Relaxed surfaces of PtGe (Pnma)

Miller indices refer to the conventional cell with roughly a = 5.7 Å, b = 3.7 Å, c = 6.1 Å. A slab's termination, or an adsorbate's site, needn't be the most stable one. Unless it was free, the lattice is the bulk crystal's, which may come from another functional.

A (210) slab with CO added as an adsorbate (CGe16OPt16), relaxed in r2SCAN with the first 16 atoms held:
34
Lattice="6.1248 0 0 0 9.4073 0 0 0 22.7745" pbc="T T F"
Ge 0.839 0.209 5.962
Ge 2.223 4.912 5.962
Pt 1.904 2.448 6.418
Pt 1.158 7.152 6.418
Ge 3.877 1.4 7.365
Pt 4.093 3.971 7.358
Ge 5.311 6.103 7.365
Pt 5.094 8.674 7.358
Ge 0.364 3.399 7.996
Ge 2.698 8.103 7.996
Pt 1.278 0.694 8.547
Pt 1.784 5.398 8.547
Pt 4.957 2.22 9.572
Pt 4.231 6.923 9.572
Ge 3.527 4.293 9.873
Ge 5.661 8.997 9.873
Ge 2.615 1.537 10.412
Ge 0.456 6.274 10.393
Pt 1.164 3.633 10.688
Pt 1.868 8.342 10.701
Pt 4.312 0.324 11.764
Pt 4.815 5.248 11.76
Ge 5.738 2.412 12.194
Ge 3.467 7.257 12.276
Ge 2.303 4.497 12.802
Pt 2.001 1.877 12.919
Pt 1.075 6.642 12.91
Ge 0.713 9.182 12.907
Pt 4.229 3.421 13.785
Pt 4.9 8.143 14.144
Ge 3.929 1.067 14.287
Ge 5.642 5.376 14.283
C 4.12 7.478 15.72
O 3.642 7.181 16.716
